Relaxed structures from a DFT study of these cases:
- the reaction Cu* + Cl* + HCOOH(g) → Cu(HCOO)* + HCl(g) at a top Cu atom (originally bonded to 4 Cl) on CuCl2(001)
- the reaction Cu(HCOO)* + Cl* → Cu vacancy + CuCl(HCOO)(g) at a top Cu atom (originally bonded to 4 Cl) on CuCl2(001)
- the reaction Cu* + 2 Cl* → Cu vacancy + CuCl2(g) at a top Cu atom (originally bonded to 4 Cl) on CuCl2(001)
- the reaction Cu* + 2 Cl* + HCOOH(g) → Cu vacancy + CuCl(HCOO)(g) + HCl(g) at a top Cu atom (originally bonded to 4 Cl) on CuCl2(001)
- the etch reaction CuCl2(s) + HCOOH(g) → CuCl(HCOO)(g) + HCl(g) of bulk CuCl2 (C2/m)
- a top Cu atom (originally bonded to 4 Cl) carrying 1 HCOO (the surface has 1 Cl fewer) on CuCl2(001)

They can include metastable forms and reference structures, such as a clean host or a free molecule. Learned potentials proposed many of the starting structures, and made any amorphous part.

A slab (1 C, 59 Cl, 30 Cu, 1 H and 2 O atoms, net moment 30 μB), relaxed in r2SCAN+rVV10 with the first 30 atoms held:
93
Lattice="13.0369 0 0 -2.5868 12.7777 0 0 0 27.5" pbc="T T F"
Cl 9.778 0.508 6
Cl 6.129 1.36 6
Cl 2.48 2.212 6.001
Cl 11.868 3.064 6
Cl 8.219 3.916 6
Cl 4.57 4.767 6.001
Cl 0.921 5.619 6
Cl 10.309 6.471 6
Cl 6.66 7.323 6.001
Cl 3.011 8.175 6
Cl -0.638 9.027 6
Cl 8.75 9.879 6
Cl 5.101 10.73 6
Cl 1.452 11.582 6
Cl -2.197 12.434 6.001
Cu 4.473 0.582 7.36
Cu 0.824 1.434 7.36
Cu 10.212 2.286 7.36
Cu 6.563 3.138 7.36
Cu 2.914 3.989 7.36
Cu -0.735 4.841 7.36
Cu 8.653 5.693 7.36
Cu 5.004 6.545 7.36
Cu 1.355 7.397 7.36
Cu 10.743 8.249 7.36
Cu 7.094 9.1 7.36
Cu 3.445 9.952 7.36
Cu -0.204 10.804 7.36
Cu 9.184 11.656 7.36
Cu 5.535 12.508 7.36
Cl 12.204 0.657 8.718
Cl 8.554 1.509 8.718
Cl 4.907 2.359 8.719
Cl 1.257 3.212 8.718
Cl 10.645 4.064 8.718
Cl 6.996 4.915 8.719
Cl 3.348 5.767 8.72
Cl -0.302 6.62 8.718
Cl 9.087 7.47 8.717
Cl 5.434 8.325 8.715
Cl 1.788 9.175 8.718
Cl -1.861 10.027 8.718
Cl 7.525 10.881 8.716
Cl 3.877 11.731 8.718
Cl 0.23 12.582 8.719
Cl 10.597 1.965 11.749
Cl 1.739 7.078 11.746
Cl 7.504 8.753 11.69
Cl 9.558 11.332 11.741
Cl 5.929 12.175 11.747
Cl 4.879 0.251 11.767
Cl 1.219 1.109 11.754
Cl 6.952 2.815 11.765
Cl 3.315 3.664 11.759
Cl -0.348 4.52 11.754
Cl 9.039 5.371 11.762
Cl 5.411 6.248 11.763
Cl 11.131 7.931 11.76
Cl 3.854 9.624 11.753
Cl 0.183 10.488 11.76
Cu 12.582 0.326 13.097
Cu 8.947 1.183 13.108
Cu 5.273 2.061 13.105
Cu 1.641 2.899 13.107
Cu 11.03 3.743 13.112
Cu 7.368 4.612 13.112
Cu 3.731 5.479 13.095
Cu 0.091 6.296 13.116
Cu 9.463 7.16 13.107
Cu 5.869 8.041 13.124
Cu 2.212 8.827 13.13
Cu -1.473 9.707 13.117
Cu 7.878 10.528 13.058
Cu 4.219 11.444 13.056
Cu 0.609 12.265 13.114
O 6.442 9.672 14.117
Cl 4.175 7.252 14.439
Cl 8.323 12.305 14.445
Cl 7.323 0.363 14.483
Cl 3.643 1.258 14.476
Cl -0.019 2.101 14.46
Cl 9.376 2.957 14.472
Cl 5.73 3.819 14.478
Cl 2.074 4.681 14.459
Cl 11.465 5.521 14.471
Cl 7.803 6.397 14.47
Cl 0.525 8.078 14.47
Cl 9.895 8.934 14.474
Cl 2.65 10.615 14.474
Cl -1.044 11.485 14.475
C 6.324 9.82 15.444
H 6.869 10.703 15.814
O 5.69 9.091 16.152

A slab (1 C, 59 Cl, 30 Cu, 1 H and 2 O atoms, net moment 30 μB), relaxed in r2SCAN+rVV10 with the first 30 atoms held:
93
Lattice="13.0369 0 0 -2.5868 12.7777 0 0 0 27.5" pbc="T T F"
Cl 9.778 0.508 6
Cl 6.129 1.36 6
Cl 2.48 2.212 6.001
Cl 11.868 3.064 6
Cl 8.219 3.916 6
Cl 4.57 4.767 6.001
Cl 0.921 5.619 6
Cl 10.309 6.471 6
Cl 6.66 7.323 6.001
Cl 3.011 8.175 6
Cl -0.638 9.027 6
Cl 8.75 9.879 6
Cl 5.101 10.73 6
Cl 1.452 11.582 6
Cl -2.197 12.434 6.001
Cu 4.473 0.582 7.36
Cu 0.824 1.434 7.36
Cu 10.212 2.286 7.36
Cu 6.563 3.138 7.36
Cu 2.914 3.989 7.36
Cu -0.735 4.841 7.36
Cu 8.653 5.693 7.36
Cu 5.004 6.545 7.36
Cu 1.355 7.397 7.36
Cu 10.743 8.249 7.36
Cu 7.094 9.1 7.36
Cu 3.445 9.952 7.36
Cu -0.204 10.804 7.36
Cu 9.184 11.656 7.36
Cu 5.535 12.508 7.36
Cl 12.203 0.659 8.716
Cl 8.554 1.508 8.717
Cl 4.907 2.359 8.719
Cl 1.257 3.214 8.717
Cl 10.643 4.065 8.716
Cl 6.994 4.916 8.721
Cl 3.353 5.766 8.724
Cl -0.306 6.621 8.713
Cl 9.085 7.473 8.718
Cl 5.443 8.317 8.725
Cl 1.789 9.175 8.718
Cl -1.861 10.029 8.716
Cl 7.529 10.875 8.722
Cl 3.88 11.727 8.72
Cl 0.23 12.583 8.717
Cl 1.263 1.103 11.692
Cl 10.603 1.935 11.714
Cl -0.352 4.499 11.707
Cl 9.055 5.358 11.741
Cl 1.683 7.083 11.674
Cl 11.144 7.94 11.694
Cl 0.213 10.506 11.723
Cl 9.6 11.32 11.699
Cl 5.929 12.149 11.743
Cl 4.897 0.272 11.767
Cl 6.964 2.823 11.768
Cl 3.338 3.712 11.755
Cl 3.86 9.574 11.805
Cl 7.501 8.733 11.858
Cl 5.413 6.281 12.058
Cu 12.638 0.326 13.044
Cu 3.526 5.57 13.047
Cu 0.049 6.299 13.049
Cu 8.963 1.148 13.092
Cu 5.326 2.045 13.142
Cu 1.67 2.863 13.066
Cu 11.057 3.698 13.082
Cu 9.57 7.117 13.102
Cu 2.153 8.834 13.097
Cu -1.434 9.705 13.079
Cu 7.967 10.586 13.098
Cu 4.295 11.354 13.132
Cu 0.639 12.278 13.094
Cu 7.448 4.56 13.154
Cu 6.171 7.884 13.506
O 3.341 7.133 14.224
Cl 0.011 2.087 14.417
Cl 11.496 5.475 14.445
Cl 0.405 8.113 14.394
Cl 9.958 8.923 14.448
Cl -1.019 11.494 14.44
Cl 8.416 12.366 14.434
Cl 7.311 0.376 14.466
Cl 3.655 1.265 14.475
Cl 9.424 2.91 14.461
Cl 5.804 3.789 14.531
Cl 2.006 4.609 14.454
Cl 6.367 9.909 14.545
Cl 2.639 10.573 14.504
Cl 8.052 6.263 14.56
C 4.103 7.26 15.23
O 5.344 7.334 15.176
H 3.635 7.32 16.223

A slab (1 C, 59 Cl, 30 Cu, 1 H and 2 O atoms, net moment 30 μB), relaxed in r2SCAN+rVV10 with the first 30 atoms held:
93
Lattice="13.0369 0 0 -2.5868 12.7777 0 0 0 27.5" pbc="T T F"
Cl 9.778 0.508 6
Cl 6.129 1.36 6
Cl 2.48 2.212 6.001
Cl 11.868 3.064 6
Cl 8.219 3.916 6
Cl 4.57 4.767 6.001
Cl 0.921 5.619 6
Cl 10.309 6.471 6
Cl 6.66 7.323 6.001
Cl 3.011 8.175 6
Cl -0.638 9.027 6
Cl 8.75 9.879 6
Cl 5.101 10.73 6
Cl 1.452 11.582 6
Cl -2.197 12.434 6.001
Cu 4.473 0.582 7.36
Cu 0.824 1.434 7.36
Cu 10.212 2.286 7.36
Cu 6.563 3.138 7.36
Cu 2.914 3.989 7.36
Cu -0.735 4.841 7.36
Cu 8.653 5.693 7.36
Cu 5.004 6.545 7.36
Cu 1.355 7.397 7.36
Cu 10.743 8.249 7.36
Cu 7.094 9.1 7.36
Cu 3.445 9.952 7.36
Cu -0.204 10.804 7.36
Cu 9.184 11.656 7.36
Cu 5.535 12.508 7.36
Cl 12.22 0.641 8.732
Cl 8.563 1.507 8.722
Cl 4.916 2.356 8.724
Cl 1.267 3.203 8.727
Cl 10.655 4.057 8.727
Cl 7.005 4.915 8.723
Cl 3.353 5.761 8.725
Cl -0.295 6.615 8.725
Cl 9.108 7.449 8.725
Cl 5.41 8.332 8.68
Cl 1.787 9.174 8.721
Cl -1.861 10.019 8.731
Cl 7.499 10.908 8.697
Cl 3.879 11.733 8.719
Cl 0.238 12.573 8.727
H 8.356 9.188 10.461
O 6.598 8.867 11.369
C 7.834 8.986 11.401
Cl 5.007 0.398 11.845
Cl 5.526 6.238 11.814
Cl 3.82 9.814 11.78
Cl 6.065 12.287 11.817
Cl 1.373 1.217 11.911
Cl 10.794 2.028 11.861
Cl 7.132 2.948 11.852
Cl 3.444 3.746 11.86
Cl -0.169 4.595 11.869
Cl 9.232 5.522 11.88
Cl 1.903 7.163 11.869
Cl 0.341 10.602 11.903
Cl -1.598 7.979 11.992
Cl 9.834 11.443 11.995
O 8.519 8.894 12.47
Cu 5.737 8.211 12.967
Cu 9.105 1.266 13.182
Cu 5.478 2.162 13.213
Cu 11.221 3.807 13.226
Cu 7.574 4.725 13.228
Cu 3.903 5.518 13.218
Cu 0.268 6.37 13.245
Cu 2.299 8.964 13.224
Cu 4.415 11.521 13.183
Cu 0.806 12.385 13.246
Cu 12.786 0.449 13.32
Cu 1.821 2.989 13.26
Cu 9.744 7.223 13.345
Cu -1.205 9.769 13.355
Cu 8.397 10.517 13.542
Cl 6.417 9.859 14.419
Cl 4.352 7.335 14.523
Cl 7.463 0.502 14.555
Cl 3.841 1.381 14.598
Cl 0.179 2.227 14.649
Cl 9.558 3.027 14.562
Cl 5.919 3.929 14.579
Cl 2.276 4.762 14.611
Cl 11.68 5.553 14.623
Cl 8.04 6.45 14.624
Cl 0.751 8.121 14.648
Cl 2.796 10.73 14.587
Cl -0.793 11.589 14.662
Cl 8.564 12.42 14.714
Cl 10.281 8.955 14.819

A slab (1 C, 59 Cl, 30 Cu, 1 H and 2 O atoms, net moment 30 μB), relaxed in r2SCAN+rVV10 with the first 30 atoms held:
93
Lattice="13.0369 0 0 -2.5868 12.7777 0 0 0 27.5" pbc="T T F"
Cl 9.778 0.508 6
Cl 6.129 1.36 6
Cl 2.48 2.212 6.001
Cl 11.868 3.064 6
Cl 8.219 3.916 6
Cl 4.57 4.767 6.001
Cl 0.921 5.619 6
Cl 10.309 6.471 6
Cl 6.66 7.323 6.001
Cl 3.011 8.175 6
Cl -0.638 9.027 6
Cl 8.75 9.879 6
Cl 5.101 10.73 6
Cl 1.452 11.582 6
Cl -2.197 12.434 6.001
Cu 4.473 0.582 7.36
Cu 0.824 1.434 7.36
Cu 10.212 2.286 7.36
Cu 6.563 3.138 7.36
Cu 2.914 3.989 7.36
Cu -0.735 4.841 7.36
Cu 8.653 5.693 7.36
Cu 5.004 6.545 7.36
Cu 1.355 7.397 7.36
Cu 10.743 8.249 7.36
Cu 7.094 9.1 7.36
Cu 3.445 9.952 7.36
Cu -0.204 10.804 7.36
Cu 9.184 11.656 7.36
Cu 5.535 12.508 7.36
Cl 12.204 0.657 8.718
Cl 8.555 1.509 8.718
Cl 4.906 2.36 8.719
Cl 1.258 3.211 8.719
Cl 10.645 4.064 8.718
Cl 6.997 4.915 8.717
Cl 3.344 5.769 8.715
Cl -0.303 6.62 8.718
Cl 9.086 7.472 8.718
Cl 5.434 8.326 8.716
Cl 1.787 9.176 8.718
Cl -1.86 10.027 8.719
Cl 7.526 10.88 8.718
Cl 3.877 11.731 8.718
Cl 0.229 12.582 8.719
Cl -0.358 4.531 11.748
Cl 5.412 6.205 11.69
Cl 7.458 8.786 11.743
Cl 3.834 9.629 11.748
Cl 5.914 12.195 11.749
Cl 4.859 0.263 11.765
Cl 1.218 1.118 11.763
Cl 10.594 1.971 11.754
Cl 6.944 2.822 11.761
Cl 3.317 3.696 11.766
Cl 9.037 5.382 11.759
Cl 1.758 7.078 11.751
Cl 11.123 7.94 11.765
Cl 0.196 10.478 11.77
Cl 9.573 11.338 11.756
Cu 12.581 0.349 13.11
Cu 8.934 1.197 13.112
Cu 5.274 2.06 13.111
Cu 1.635 2.933 13.097
Cu 11.03 3.748 13.115
Cu 7.369 4.612 13.107
Cu 3.786 5.481 13.131
Cu 0.121 6.278 13.133
Cu 9.466 7.157 13.119
Cu 5.769 7.987 13.051
Cu 2.128 8.891 13.06
Cu -1.487 9.72 13.116
Cu 7.898 10.556 13.1
Cu 4.265 11.415 13.108
Cu 0.592 12.289 13.107
O 4.337 7.123 14.112
Cl 2.076 4.709 14.44
Cl 6.222 9.756 14.444
Cl 7.279 0.412 14.472
Cl 3.633 1.272 14.478
Cl -0.021 2.134 14.459
Cl 9.369 2.975 14.472
Cl 5.706 3.848 14.466
Cl 11.467 5.529 14.469
Cl 7.796 6.386 14.474
Cl 0.561 8.063 14.482
Cl 9.895 8.936 14.475
Cl 2.642 10.594 14.481
Cl -1.041 11.487 14.479
Cl 8.334 12.331 14.463
C 4.263 7.234 15.448
H 4.714 8.17 15.812
O 3.755 6.42 16.164

A molecule (1 C, 1 Cl, 1 Cu, 1 H and 2 O atoms, net moment 1 μB), relaxed in r2SCAN+rVV10:
6
pbc="F F F"
Cu -0.034 -0.254 1.114
Cl -0.098 -0.71 3.11
O -0.031 1.162 -0.232
C 0.035 0.253 -1.108
O 0.061 -0.947 -0.711
H 0.068 0.496 -2.174
